Relaxed point defects in RhGa3 (P42/mnm)

Each is one defect in a periodic cell, named by the atoms that it adds and removes. Nearby atoms may have rearranged, and its site needn't be the most stable one. Unless it was free, the lattice is the bulk crystal's, which may come from another functional.

One interstitial H atom (Ga24HRh8), relaxed in r2SCAN with the lattice free:
33
Lattice="6.4822 6.4822 0 -0.0074 -6.4748 6.6032 6.4748 0.0073 -6.6031" pbc="T T T"
Ga 8.82 2.395 -5.173
Ga 10.599 4.175 -5.173
Rh 10.707 2.287 -3.384
Rh 8.711 4.283 -3.384
Ga 6.334 -2.961 -3.303
Ga 3.464 -0.091 -3.303
Ga 9.473 0.178 -3.303
Ga 6.603 3.048 -3.303
Ga 12.003 0.991 -1.782
Ga 7.416 5.578 -1.782
Ga 4.147 -2.278 -1.66
Ga 8.79 2.365 -1.66
Ga 7.493 -0.982 -1.453
Ga 5.443 1.069 -1.453
Rh 5.426 -0.999 0.032
Rh 7.511 1.086 0.032
Ga 6.26 -3.303 0.069
Ga 3.122 -0.164 0.069
Ga 9.815 0.252 0.069
Ga 6.676 3.39 0.069
Ga 5.567 -5.537 1.648
Ga 0.887 -0.857 1.648
Ga 7.398 -0.886 1.676
Ga 5.539 0.973 1.676
Ga 4.227 -2.197 1.82
Ga 8.709 2.285 1.82
H 6.468 0.044 3.157
Rh 4.282 -4.252 3.323
Rh 2.173 -2.143 3.323
Ga 2.29 -4.134 4.927
Ga 4.164 -2.261 4.927
Rh 0.997 -5.427 6.476
Rh 5.457 -0.967 6.476
